Relaxed point defects in SnGe4O9 (C2)

Each is one defect in a periodic cell, named by the atoms that it adds and removes. Nearby atoms may have rearranged, and its site needn't be the most stable one. Unless it was free, the lattice is the bulk crystal's, which may come from another functional.

Ga in place of one Sn atom (GaGe20O45Sn4, atomic moments summing to 0.7 μB), relaxed in HSE06:
70
Lattice="0.254 -5.7523 -8.4345 0.254 5.7523 -8.4345 9.3578 0 -4.1571" pbc="T T T"
O 8.961 -2.013 -17.468
O 5.468 0.981 -17.36
Sn 7.846 -0.093 -16.906
O 2.967 1.022 -16.275
O 6.792 -1.987 -16.218
Ge 5.202 -2.307 -15.499
Ge 8.914 3.452 -15.454
O 5.103 2.245 -15.179
O 8.621 -3.613 -15.14
O 1.708 -0.792 -14.699
O 4.659 -0.809 -14.709
O 9.158 -0.841 -14.703
Ge 3.157 0.22 -14.747
O 8.734 2.223 -14.244
Ge 8.627 -2.348 -13.935
O 7.028 -1.988 -13.243
O 3.477 1.008 -13.213
Ga 9.402 5.293 -12.83
Sn 5.878 -0.092 -12.666
Ge 5.973 -3.483 -12.59
O 2.206 -2.846 -12.625
Ge 9.61 2.233 -12.602
Ge 2.246 2.277 -12.638
O 5.914 2.991 -12.616
O 0.996 1.032 -12.056
O 8.361 0.997 -12.052
O 4.844 -1.999 -12.01
O 8.521 3.785 -11.954
Ge 3.248 -2.344 -11.305
Ge 6.897 3.481 -11.266
O 3.11 2.255 -10.98
O 6.754 -3.544 -10.903
O 2.729 -0.816 -10.561
Ge 4.889 -5.452 -10.501
O 7.151 -0.772 -10.494
Ge 1.254 0.199 -10.55
Ge 8.632 0.229 -10.51
O 3.43 5.012 -10.513
O 6.374 4.995 -10.493
O 3.201 -3.599 -10.095
O 6.786 2.214 -10.083
Ge 2.929 3.483 -9.765
Ge 6.642 -2.278 -9.716
O 5.022 -1.97 -9.061
O 1.286 3.782 -9.108
O 1.505 1.004 -9.021
O 8.894 1.003 -8.966
O 0.282 -2.871 -8.456
Ge 3.967 -3.489 -8.379
Sn 3.993 -0.109 -8.375
Ge 7.624 2.264 -8.424
O 3.867 2.998 -8.367
O 7.619 -2.74 -8.343
O 6.421 0.934 -7.899
O 2.875 -2 -7.766
Ge 1.259 -2.356 -7.101
O 1.091 2.199 -6.785
O 0.742 -0.8 -6.382
O 5.222 -0.742 -6.288
Ge 6.678 0.342 -6.273
O 8.165 -0.757 -6.205
O 4.976 2.148 -5.893
O 1.105 -3.533 -5.837
Ge 0.966 3.426 -5.552
Ge 4.682 -2.267 -5.542
O 3.058 -1.973 -4.878
O 6.962 0.965 -4.664
Sn 1.967 -0.099 -4.253
O 4.449 1.01 -3.652
O 0.903 -1.963 -3.549

Ga in place of one Sn atom (GaGe20O45Sn4, charge -1), loosely relaxed in HSE06:
70
Lattice="0.254 -5.7523 -8.4345 0.254 5.7523 -8.4345 9.3578 0 -4.1571" pbc="T T T"
O 8.973 -2.012 -17.482
O 5.466 0.989 -17.398
Sn 7.905 -0.114 -16.894
O 2.995 1.003 -16.284
O 6.825 -1.977 -16.18
Ge 5.212 -2.291 -15.501
Ge 8.882 3.413 -15.483
O 8.726 -3.553 -15.169
O 5.083 2.231 -15.184
O 9.112 -0.792 -14.698
O 4.738 -0.747 -14.746
Ge 3.226 0.239 -14.74
O 1.805 -0.811 -14.638
O 8.756 2.172 -14.275
Ge 8.601 -2.323 -13.95
O 6.983 -1.99 -13.277
O 3.512 1.039 -13.212
Ge 5.89 -3.485 -12.636
O 2.184 -2.87 -12.603
O 9.6 -2.772 -12.588
Sn 5.929 -0.098 -12.623
Ge 2.237 2.261 -12.636
Ge 9.608 2.301 -12.601
O 5.902 2.992 -12.614
O 1.008 0.984 -12.089
O 8.368 0.982 -12.056
O 4.816 -1.985 -11.987
O 8.536 3.726 -11.944
Ge 3.212 -2.327 -11.296
Ge 6.944 3.432 -11.276
O 6.718 -3.563 -10.964
O 3.103 2.203 -10.983
O 2.694 -0.803 -10.552
Ge 4.934 -5.513 -10.518
O 7.177 -0.803 -10.494
Ge 1.224 0.233 -10.53
Ge 8.65 0.238 -10.509
O 3.461 4.959 -10.52
O 6.409 4.961 -10.511
O 3.147 -3.567 -10.077
O 6.76 2.202 -10.054
Ge 2.923 3.43 -9.759
Ge 6.653 -2.326 -9.744
O 1.326 3.722 -9.099
O 5.051 -1.98 -9.048
O 1.489 0.984 -8.985
O 8.854 0.982 -8.946
Ga 0.257 -5.733 -8.426
Ge 3.97 -3.486 -8.404
O 7.683 -2.864 -8.438
Sn 3.961 -0.1 -8.397
Ge 7.626 2.261 -8.402
O 3.962 2.989 -8.418
O 2.874 -1.994 -7.773
O 6.351 1.035 -7.825
Ge 1.264 -2.32 -7.086
O 1.09 2.166 -6.762
O 8.076 -0.802 -6.405
O 0.761 -0.788 -6.336
O 5.137 -0.755 -6.295
Ge 6.648 0.234 -6.297
O 1.145 -3.558 -5.874
O 4.769 2.232 -5.852
Ge 0.982 3.412 -5.556
Ge 4.651 -2.294 -5.532
O 3.039 -1.972 -4.859
O 6.874 1.015 -4.761
Sn 1.958 -0.115 -4.134
O 0.892 -2.015 -3.558
O 4.403 0.981 -3.643

Mn in place of one Sn atom (Ge20MnO45Sn4, charge +1, atomic moments summing to 3.9 μB), loosely relaxed in r2SCAN:
70
Lattice="0.254 -5.7523 -8.4345 0.254 5.7523 -8.4345 9.3578 0 -4.1571" pbc="T T T"
O 8.933 -2.003 -17.461
O 5.43 1.015 -17.4
Sn 7.873 -0.123 -16.86
O 2.895 0.909 -16.409
O 6.796 -1.962 -16.195
Ge 5.204 -2.263 -15.461
Ge 8.962 3.524 -15.454
O 4.897 2.141 -15.17
O 8.558 -3.651 -15.128
O 1.641 -0.703 -14.799
O 9.241 -0.915 -14.682
O 4.661 -0.729 -14.672
Ge 3.098 0.374 -14.739
O 1.678 2.044 -14.319
O 8.743 2.245 -14.293
Ge 8.636 -2.385 -13.905
O 7.026 -1.933 -13.225
O 3.581 0.872 -13.083
O 2.234 -2.71 -12.708
Sn 5.704 -0.193 -12.732
O 5.96 2.813 -12.659
Ge 5.98 -3.504 -12.584
O 9.582 -3.115 -12.575
Ge 9.578 2.309 -12.621
Ge 2.338 2.26 -12.541
O 1.054 1.002 -12.063
O 8.308 1.011 -12.1
O 4.834 -1.951 -11.99
O 8.528 3.816 -11.947
Ge 3.188 -2.267 -11.311
Ge 6.915 3.433 -11.305
O 6.772 -3.509 -10.905
O 3.17 2.213 -10.902
O 6.966 -0.691 -10.56
Ge 8.537 0.218 -10.554
Ge 4.925 -5.504 -10.519
O 2.8 -0.727 -10.535
Ge 1.284 0.229 -10.502
O 3.437 4.992 -10.543
O 6.397 4.966 -10.529
O 3.072 -3.553 -10.141
O 6.722 2.205 -10.078
Ge 6.601 -2.235 -9.72
Ge 2.938 3.48 -9.717
O 1.31 3.813 -9.111
O 4.982 -1.979 -9.026
O 1.476 1.034 -8.972
O 8.837 0.971 -8.994
Ge 3.879 -3.493 -8.453
O 7.67 -2.606 -8.386
Ge 7.588 2.248 -8.449
Mn 0.307 5.573 -8.428
Sn 4.07 -0.063 -8.269
O 3.894 2.994 -8.323
O 6.373 0.934 -7.865
O 2.805 -2.015 -7.801
Ge 1.227 -2.428 -7.109
O 1.053 2.21 -6.789
O 0.547 -0.974 -6.359
O 5.355 -0.812 -6.277
Ge 6.835 0.326 -6.27
O 8.342 -0.661 -6.226
O 4.932 2.21 -5.835
Ge 4.733 -2.317 -5.555
Ge 0.928 3.486 -5.611
O 3.134 -1.99 -4.819
O 7.002 0.975 -4.637
Sn 2.023 -0.125 -4.219
O 0.973 -2.004 -3.586
O 4.432 1.027 -3.637

Mn in place of one Sn atom (Ge20MnO45Sn4, charge -1, atomic moments summing to 4 μB), loosely relaxed in r2SCAN:
70
Lattice="0.254 -5.7523 -8.4345 0.254 5.7523 -8.4345 9.3578 0 -4.1571" pbc="T T T"
O 8.932 -2.018 -17.487
O 5.388 1.037 -17.36
Sn 7.952 -0.166 -16.744
Mn 0.766 -0.112 -16.708
O 2.878 0.869 -16.404
O 6.773 -1.96 -16.227
Ge 5.17 -2.201 -15.488
Ge 8.965 3.489 -15.478
O 4.756 2.157 -15.143
O 9.104 -0.854 -14.831
O 1.666 -0.661 -14.727
O 4.641 -0.684 -14.721
Ge 3.145 0.444 -14.692
O 1.745 2.038 -14.293
O 8.719 2.281 -14.241
Ge 8.759 -2.479 -13.821
O 7.059 -2.08 -13.233
O 3.554 0.903 -13.027
O 6.077 2.98 -12.753
Ge 5.905 -3.488 -12.681
O 2.162 -2.728 -12.658
Sn 5.868 -0.102 -12.715
Ge 2.364 2.275 -12.525
O 9.476 -3.689 -12.389
O 4.822 -1.968 -12.022
O 8.388 1.046 -12.025
O 1.027 1.082 -12.021
O 8.614 3.852 -11.895
Ge 3.204 -2.251 -11.336
Ge 6.964 3.504 -11.326
O 6.571 -3.641 -10.894
O 3.247 2.292 -10.917
Ge 8.57 0.121 -10.551
Ge 5.038 -5.385 -10.543
O 7.018 -0.8 -10.511
O 2.734 -0.737 -10.545
Ge 1.197 0.198 -10.512
O 6.439 5.021 -10.543
O 3.5 5.077 -10.545
O 3.057 -3.562 -10.181
O 6.67 2.276 -10.114
Ge 2.963 3.557 -9.75
Ge 6.568 -2.331 -9.711
O 1.333 3.875 -9.126
O 4.955 -1.998 -9.026
O 8.824 0.993 -9.049
O 1.485 1.055 -9.018
Ge 3.809 -3.496 -8.478
Ge 7.554 2.246 -8.487
O 7.686 -2.725 -8.415
Ge 0.267 2.337 -8.441
O 3.895 3.034 -8.37
Sn 4.029 -0.057 -8.293
O 2.671 -2.07 -7.908
O 6.316 0.94 -7.943
Ge 1.124 -2.604 -7.193
O 1.208 2.28 -6.825
O 8.222 2.055 -6.71
O 0.491 -1.121 -6.434
O 5.316 -0.808 -6.413
Ge 6.842 0.348 -6.351
O 8.291 -0.686 -6.341
O 4.801 2.246 -5.899
Ge 4.724 -2.258 -5.578
Ge 0.947 3.501 -5.617
O 3.167 -1.931 -4.779
O 6.815 0.896 -4.691
Sn 2.161 -0.076 -4.096
O 4.353 1.003 -3.699
O 0.989 -2.001 -3.561

Mn in place of one Sn atom (Ge20MnO45Sn4, charge -3, atomic moments summing to 3.9 μB), loosely relaxed in r2SCAN:
70
Lattice="0.254 -5.7523 -8.4345 0.254 5.7523 -8.4345 9.3578 0 -4.1571" pbc="T T T"
O 8.929 -1.961 -17.453
O 5.463 1.095 -17.409
Sn 7.984 -0.09 -16.693
O 3.024 0.765 -16.427
O 6.725 -1.91 -16.243
Ge 8.95 3.497 -15.452
Ge 5.162 -2.217 -15.436
O 4.837 2.147 -15.129
O 9.046 -0.78 -14.868
O 1.674 -0.671 -14.731
O 4.627 -0.71 -14.661
Ge 3.101 0.495 -14.682
O 1.845 2.023 -14.36
O 8.709 2.273 -14.234
Ge 8.863 -2.534 -13.69
O 7.097 -2.097 -13.203
O 3.584 0.892 -13.008
Sn 5.873 -0.132 -12.754
O 2.194 -2.701 -12.661
O 6.052 2.961 -12.732
Ge 5.985 -3.497 -12.612
Ge 2.387 2.281 -12.555
O 4.861 -1.939 -11.959
O 1.048 1.086 -12.046
O 8.403 1.057 -11.982
O 8.607 3.834 -11.909
Ge 3.233 -2.275 -11.314
Ge 6.957 3.526 -11.333
O 6.781 -3.539 -10.903
O 3.221 2.253 -10.908
O 6.422 5.04 -10.586
Ge 4.956 -5.45 -10.519
O 2.7 -0.767 -10.536
Ge 1.177 0.19 -10.53
Ge 8.701 0.217 -10.47
O 7.177 -0.748 -10.426
O 3.513 5.006 -10.445
O 3.057 -3.561 -10.149
O 6.681 2.308 -10.109
Ge 6.628 -2.279 -9.708
Ge 2.991 3.49 -9.707
O 1.338 3.795 -9.139
O 4.99 -1.977 -9.048
O 1.462 1.033 -9.02
O 8.833 1.135 -8.967
Ge 3.834 -3.519 -8.454
Ge 7.503 2.319 -8.452
O 0.264 -4.033 -8.43
Ge 0.264 2.323 -8.43
Mn 0.545 5.57 -8.355
O 7.646 -2.734 -8.346
O 3.862 2.964 -8.286
Sn 3.951 -0.191 -8.22
O 2.721 -2.124 -7.86
O 6.297 0.962 -7.948
Ge 0.952 -2.579 -7.325
O 1.178 2.283 -6.787
O 8.106 2.075 -6.661
O 5.335 -0.813 -6.412
O 8.308 -0.657 -6.365
Ge 6.886 0.446 -6.349
O 0.852 -0.708 -6.129
O 4.855 2.236 -5.842
Ge 4.723 -2.248 -5.575
Ge 0.935 3.525 -5.587
O 3.169 -1.931 -4.76
O 6.787 0.816 -4.649
Sn 1.872 -0.097 -4.307
O 0.954 -2.02 -3.596
O 4.385 1.109 -3.606

Mn in place of one Sn atom (Ge20MnO45Sn4, charge -2, atomic moments summing to 4.7 μB), loosely relaxed in r2SCAN:
70
Lattice="0.254 -5.7523 -8.4345 0.254 5.7523 -8.4345 9.3578 0 -4.1571" pbc="T T T"
O 8.953 -2.041 -17.491
O 5.406 1.05 -17.354
Sn 7.999 -0.131 -16.799
Mn 0.731 -0.138 -16.625
O 2.928 0.818 -16.394
O 6.77 -1.927 -16.283
Ge 5.193 -2.155 -15.496
Ge 8.981 3.5 -15.485
O 4.779 2.173 -15.136
O 9.003 -0.741 -14.932
O 1.711 -0.685 -14.658
O 4.668 -0.653 -14.699
Ge 3.147 0.479 -14.654
O 1.889 2.047 -14.274
O 8.726 2.291 -14.249
Ge 8.822 -2.415 -13.793
O 7.026 -2.069 -13.259
O 3.604 0.9 -12.979
O 6.13 2.981 -12.808
Ge 5.896 -3.47 -12.717
Sn 5.87 -0.108 -12.74
O 2.156 -2.811 -12.643
Ge 2.417 2.296 -12.5
O 9.369 -3.968 -12.09
O 4.794 -1.958 -12.035
O 8.413 1.013 -12.024
O 1.052 1.134 -12.028
O 8.618 3.825 -11.877
Ge 3.186 -2.261 -11.331
Ge 6.951 3.509 -11.348
O 6.503 -3.647 -10.899
O 3.274 2.326 -10.884
Ge 5.039 -5.333 -10.555
O 2.659 -0.76 -10.576
Ge 8.583 0.071 -10.557
O 6.398 5.024 -10.604
O 7.01 -0.82 -10.509
Ge 1.148 0.213 -10.538
O 3.487 5.122 -10.546
O 3.086 -3.582 -10.183
O 6.663 2.277 -10.144
Ge 6.556 -2.345 -9.705
Ge 2.957 3.605 -9.74
O 8.805 0.97 -9.063
O 1.319 3.876 -9.122
O 4.948 -1.991 -9.012
O 1.471 1.049 -9.037
Ge 3.796 -3.508 -8.459
Ge 7.547 2.255 -8.52
O 7.694 -2.724 -8.42
Ge 0.269 2.325 -8.441
O 3.874 3.091 -8.348
Sn 4.101 -0.04 -8.244
O 6.292 0.941 -7.98
O 2.63 -2.13 -7.912
Ge 1.057 -2.712 -7.242
O 1.219 2.256 -6.827
O 8.13 2.053 -6.718
O 0.462 -1.212 -6.432
O 5.324 -0.777 -6.437
O 8.285 -0.677 -6.368
Ge 6.898 0.435 -6.369
O 4.789 2.265 -5.935
Ge 4.746 -2.228 -5.592
Ge 0.972 3.466 -5.605
O 3.223 -1.896 -4.736
O 6.76 0.873 -4.689
Sn 2.191 -0.053 -4.098
O 4.325 1.021 -3.725
O 1.01 -1.986 -3.557

Mn in place of one Sn atom (Ge20MnO45Sn4, atomic moments summing to 4.7 μB), loosely relaxed in r2SCAN:
70
Lattice="0.254 -5.7523 -8.4345 0.254 5.7523 -8.4345 9.3578 0 -4.1571" pbc="T T T"
O 8.937 -1.979 -17.48
O 5.367 1.011 -17.356
Sn 7.906 -0.148 -16.781
O 2.8 0.94 -16.428
O 6.816 -1.971 -16.144
Ge 5.168 -2.211 -15.489
Ge 8.95 3.467 -15.458
O 8.642 -3.662 -15.178
O 4.735 2.124 -15.136
O 1.677 -0.665 -14.777
O 4.641 -0.674 -14.761
Ge 3.159 0.436 -14.752
O 9.207 -0.925 -14.638
O 1.604 2.084 -14.328
O 8.734 2.244 -14.235
Ge 8.602 -2.45 -13.914
O 7.012 -2.015 -13.238
O 3.482 0.911 -13.08
Ge 5.885 -3.475 -12.67
O 2.178 -2.701 -12.666
Sn 5.829 -0.058 -12.675
O 6.023 2.97 -12.694
O 9.557 -3.113 -12.565
Ge 2.291 2.259 -12.564
O 4.833 -1.961 -12.011
O 0.987 1.021 -12.022
O 8.357 1.066 -12.013
O 8.605 3.849 -11.919
Ge 3.21 -2.236 -11.338
Ge 6.972 3.495 -11.301
O 3.187 2.236 -10.952
O 6.58 -3.638 -10.895
O 3.519 5.036 -10.561
Ge 5.036 -5.405 -10.544
O 7.085 -0.815 -10.517
O 2.784 -0.718 -10.533
Ge 1.249 0.207 -10.487
Ge 8.587 0.18 -10.523
O 6.47 5.028 -10.509
O 3.077 -3.544 -10.183
O 6.683 2.283 -10.071
Ge 2.997 3.51 -9.779
Ge 6.595 -2.328 -9.713
O 1.369 3.818 -9.138
O 4.989 -1.996 -9.018
O 1.495 1.03 -8.972
O 8.841 1.017 -9.011
Ge 3.826 -3.475 -8.488
Ge 7.585 2.257 -8.452
O 7.672 -2.748 -8.391
Ge 0.267 2.318 -8.431
O 3.968 3.004 -8.418
Sn 4.041 -0.042 -8.319
Mn 0.576 5.53 -8.321
O 2.769 -1.996 -7.87
O 6.362 0.954 -7.874
Ge 1.214 -2.414 -7.126
O 1.18 2.278 -6.805
O 0.629 -0.924 -6.386
O 5.314 -0.839 -6.364
O 8.297 -0.71 -6.281
Ge 6.81 0.267 -6.307
O 4.772 2.26 -5.877
Ge 4.692 -2.295 -5.553
Ge 0.949 3.521 -5.612
O 3.109 -1.952 -4.818
O 6.907 1.016 -4.726
Sn 2.121 -0.074 -4.103
O 4.392 0.966 -3.714
O 0.956 -2.015 -3.571

Mn in place of one Sn atom (Ge20MnO45Sn4, charge +2, atomic moments summing to 4.7 μB), loosely relaxed in r2SCAN:
70
Lattice="0.254 -5.7523 -8.4345 0.254 5.7523 -8.4345 9.3578 0 -4.1571" pbc="T T T"
O 8.927 -1.989 -17.457
O 5.332 1.01 -17.309
Sn 7.939 -0.109 -16.789
Mn 1.108 -0.494 -16.396
O 2.667 0.557 -16.425
O 6.785 -1.933 -16.207
Ge 5.189 -2.163 -15.465
Ge 8.958 3.495 -15.533
O 4.61 2.081 -15.128
O 9.192 -0.935 -14.67
O 4.734 -0.619 -14.651
Ge 3.228 0.542 -14.691
O 1.73 -0.717 -14.561
O 1.808 2.023 -14.35
O 8.728 2.272 -14.303
Ge 8.587 -2.44 -13.913
O 6.963 -1.962 -13.253
O 3.617 0.88 -12.971
O 6.13 2.958 -12.78
Ge 5.852 -3.513 -12.693
Sn 5.749 -0.22 -12.668
Ge 9.575 2.295 -12.654
O 2.164 -2.881 -12.617
O 9.5 -3.105 -12.54
Ge 2.366 2.256 -12.486
O 8.295 1.049 -12.093
O 4.776 -1.942 -12.023
O 1.051 1.003 -12.044
O 8.664 3.942 -11.953
Ge 3.156 -2.257 -11.318
Ge 6.979 3.586 -11.35
O 6.511 -3.612 -10.915
O 3.216 2.22 -10.859
O 6.996 -0.753 -10.643
Ge 8.562 0.198 -10.577
O 3.535 5.048 -10.574
Ge 5.009 -5.358 -10.53
O 2.763 -0.741 -10.537
Ge 1.25 0.195 -10.494
O 6.469 5.098 -10.549
O 6.696 2.335 -10.156
O 3.123 -3.561 -10.144
Ge 6.62 -2.279 -9.767
Ge 3.018 3.554 -9.761
O 1.351 3.853 -9.178
O 8.782 1.033 -9.057
O 5.058 -1.927 -8.98
O 1.457 1.032 -8.982
Ge 3.937 -3.335 -8.524
O 7.791 -2.724 -8.549
Ge 7.524 2.29 -8.504
O 3.853 3.091 -8.299
Sn 4.122 0.124 -8.216
O 2.759 -2.031 -7.882
O 6.29 0.977 -7.922
Ge 1.208 -2.437 -7.131
O 1.09 2.259 -6.832
O 8.243 2.085 -6.741
O 0.552 -0.99 -6.366
O 5.316 -0.832 -6.392
O 8.288 -0.681 -6.439
Ge 6.85 0.322 -6.346
O 4.761 2.273 -5.896
Ge 4.708 -2.283 -5.553
Ge 0.93 3.401 -5.528
O 3.158 -1.972 -4.762
O 6.871 1.009 -4.735
Sn 2.106 -0.08 -4.091
O 4.338 0.997 -3.708
O 1.004 -2.046 -3.571

Mn in place of one Sn atom (Ge20MnO45Sn4, charge +3), loosely relaxed in r2SCAN:
70
Lattice="0.254 -5.7523 -8.4345 0.254 5.7523 -8.4345 9.3578 0 -4.1571" pbc="T T T"
O 8.828 -2.008 -17.478
O 5.308 1.039 -17.22
Sn 7.889 -0.067 -16.833
O 6.699 -1.888 -16.223
O 2.531 0.384 -16.175
Ge 5.143 -2.079 -15.4
O 4.683 2.204 -15.119
O 9.138 -0.97 -14.743
Ge 3.528 0.775 -14.687
O 1.76 -1.405 -14.631
O 4.907 -0.478 -14.614
O 8.532 2.299 -14.438
O 1.932 2.087 -14.345
Ge 8.591 -2.452 -13.905
O 6.995 -1.97 -13.205
O 3.695 0.913 -12.923
Ge 9.351 2.211 -12.821
O 6.16 3.03 -12.772
Ge 5.834 -3.512 -12.685
O 9.577 -3.055 -12.574
O 2.064 -3.102 -12.538
Sn 6.002 -0.185 -12.547
Ge 2.413 2.243 -12.441
O 8.084 0.896 -12.263
O 4.775 -1.919 -12.088
O 1.079 0.99 -12.113
O 1.319 3.676 -11.862
O 8.644 3.812 -11.949
Ge 3.155 -2.293 -11.42
Ge 6.943 3.647 -11.306
O 6.433 -3.584 -10.89
O 3.267 2.217 -10.806
Ge 8.738 0.327 -10.667
O 2.711 -0.828 -10.581
O 7.107 -0.676 -10.629
Ge 1.218 0.114 -10.596
Ge 4.944 -5.281 -10.472
O 3.474 5.085 -10.462
O 6.415 5.14 -10.487
O 3.311 -3.547 -10.172
O 6.618 2.332 -10.185
Ge 6.711 -2.218 -9.811
Ge 3 3.534 -9.711
O 1.311 1.041 -9.126
O 8.798 1.216 -9.087
O 1.303 3.759 -9.053
O 5.206 -1.809 -8.935
O 7.957 -2.74 -8.714
Ge 4.07 -3.166 -8.561
Ge 7.364 2.363 -8.501
Sn 4.15 0.247 -8.153
O 3.779 3.126 -8.2
O 2.811 -1.994 -7.904
O 6.261 0.976 -7.942
Mn 1.017 4.898 -7.69
Ge 8.69 -2.234 -7.187
Ge 1.258 -2.415 -7.142
O 0.731 1.801 -6.896
O 8.135 2.084 -6.743
O 8.292 -0.644 -6.573
O 5.312 -0.729 -6.371
O 0.586 -0.983 -6.35
Ge 6.905 0.402 -6.343
O 4.755 2.302 -5.892
Ge 4.738 -2.152 -5.495
Ge 0.654 2.826 -5.419
O 3.193 -1.941 -4.683
O 6.872 1.027 -4.708
Sn 2.139 -0.118 -3.999
O 4.337 0.948 -3.714

Mn in place of one Sn atom (Ge20MnO45Sn4, charge +2, atomic moments summing to 4.7 μB), relaxed in HSE06:
70
Lattice="0.254 -5.7523 -8.4345 0.254 5.7523 -8.4345 9.3578 0 -4.1571" pbc="T T T"
O 8.934 -1.992 -17.447
O 5.321 1.023 -17.327
Sn 7.936 -0.121 -16.791
O 2.659 0.55 -16.406
O 6.778 -1.931 -16.215
Ge 5.191 -2.155 -15.467
Ge 8.955 3.49 -15.538
O 4.605 2.093 -15.141
O 9.192 -0.936 -14.659
O 4.743 -0.61 -14.653
Ge 3.226 0.56 -14.69
O 1.732 -0.721 -14.544
O 1.816 2.032 -14.347
O 8.729 2.285 -14.298
Ge 8.581 -2.438 -13.912
O 6.96 -1.965 -13.253
O 3.636 0.89 -12.982
O 6.127 2.972 -12.775
Ge 5.854 -3.518 -12.695
Sn 5.727 -0.245 -12.681
Ge 9.577 2.289 -12.651
O 2.168 -2.875 -12.618
O 9.504 -3.083 -12.547
Ge 2.371 2.253 -12.478
O 8.3 1.053 -12.085
O 4.765 -1.945 -12.03
O 1.068 1.001 -12.035
O 8.669 3.939 -11.949
Ge 6.985 3.59 -11.351
Ge 3.15 -2.263 -11.32
O 6.515 -3.592 -10.925
O 3.22 2.229 -10.861
O 6.992 -0.751 -10.643
Ge 8.557 0.195 -10.582
O 3.536 5.04 -10.569
O 6.465 5.097 -10.557
Ge 5.006 -5.367 -10.532
O 2.75 -0.752 -10.545
Ge 1.245 0.189 -10.49
O 3.122 -3.549 -10.139
O 6.706 2.356 -10.149
Ge 6.624 -2.278 -9.772
Ge 3.026 3.549 -9.758
O 1.365 3.84 -9.166
O 8.77 1.022 -9.062
O 5.066 -1.928 -8.986
O 1.454 1.033 -8.988
Ge 3.942 -3.325 -8.532
O 7.774 -2.724 -8.542
Ge 7.528 2.285 -8.503
O 3.867 3.095 -8.304
Sn 4.127 0.121 -8.214
O 2.752 -2.037 -7.888
O 6.293 0.979 -7.911
Mn 0.88 5.217 -7.939
Ge 1.209 -2.442 -7.134
O 1.09 2.276 -6.832
O 8.237 2.099 -6.742
O 0.537 -0.999 -6.381
O 5.31 -0.836 -6.384
O 8.276 -0.691 -6.444
Ge 6.848 0.314 -6.349
O 4.762 2.296 -5.892
Ge 4.711 -2.285 -5.552
Ge 0.929 3.401 -5.521
O 3.168 -1.985 -4.754
O 6.855 1.009 -4.75
Sn 2.102 -0.1 -4.098
O 4.343 1.002 -3.696
O 0.999 -2.052 -3.572

Mn in place of one Sn atom (Ge20MnO45Sn4, charge +1, atomic moments summing to 3.9 μB), relaxed in HSE06:
70
Lattice="0.254 -5.7523 -8.4345 0.254 5.7523 -8.4345 9.3578 0 -4.1571" pbc="T T T"
O 8.951 -1.994 -17.484
O 5.431 1.013 -17.412
Sn 7.848 -0.156 -16.893
O 2.902 0.915 -16.428
O 6.814 -1.967 -16.164
Ge 8.967 3.496 -15.464
Ge 5.214 -2.25 -15.447
O 8.727 -3.569 -15.174
O 4.824 2.123 -15.15
O 1.672 -0.678 -14.791
O 4.681 -0.699 -14.669
Ge 3.092 0.45 -14.739
O 9.177 -0.846 -14.629
O 1.75 2.049 -14.33
O 8.743 2.235 -14.289
Ge 8.624 -2.373 -13.915
O 6.998 -1.943 -13.259
O 3.588 0.869 -13.064
Sn 5.662 -0.233 -12.774
O 2.226 -2.706 -12.706
Ge 5.963 -3.514 -12.611
O 9.555 -3.061 -12.562
Ge 9.585 2.3 -12.608
O 5.968 2.782 -12.637
Ge 2.371 2.266 -12.508
O 1.081 1.022 -12.053
O 8.336 1.025 -12.065
O 4.817 -1.939 -11.966
O 8.515 3.808 -11.955
Ge 3.176 -2.266 -11.317
Ge 6.926 3.399 -11.284
O 6.753 -3.507 -10.932
O 3.216 2.234 -10.884
O 6.969 -0.706 -10.581
Ge 4.926 -5.513 -10.522
O 2.739 -0.754 -10.502
Ge 1.235 0.234 -10.502
Ge 8.532 0.196 -10.542
O 6.379 4.934 -10.524
O 3.427 5.008 -10.535
O 3.095 -3.553 -10.159
O 6.751 2.206 -10.034
Ge 6.595 -2.243 -9.742
Ge 2.946 3.494 -9.71
O 1.309 3.792 -9.128
O 4.987 -2.003 -9.021
O 8.848 0.947 -8.996
O 1.491 1.043 -8.985
Ge 3.879 -3.503 -8.47
O 7.707 -2.562 -8.433
Sn 3.942 -0.104 -8.371
Ge 7.639 2.235 -8.41
Mn 0.313 5.497 -8.446
O 3.886 3.071 -8.305
O 2.79 -2.009 -7.834
O 6.403 0.982 -7.799
Ge 1.225 -2.427 -7.114
O 1.086 2.254 -6.799
O 0.549 -0.983 -6.359
O 5.35 -0.874 -6.262
Ge 6.785 0.23 -6.268
O 8.32 -0.699 -6.23
O 4.84 2.251 -5.81
Ge 0.95 3.516 -5.619
Ge 4.732 -2.355 -5.521
O 3.15 -1.998 -4.788
O 6.997 1.025 -4.717
Sn 2.024 -0.115 -4.194
O 0.984 -2.02 -3.567
O 4.452 0.997 -3.645
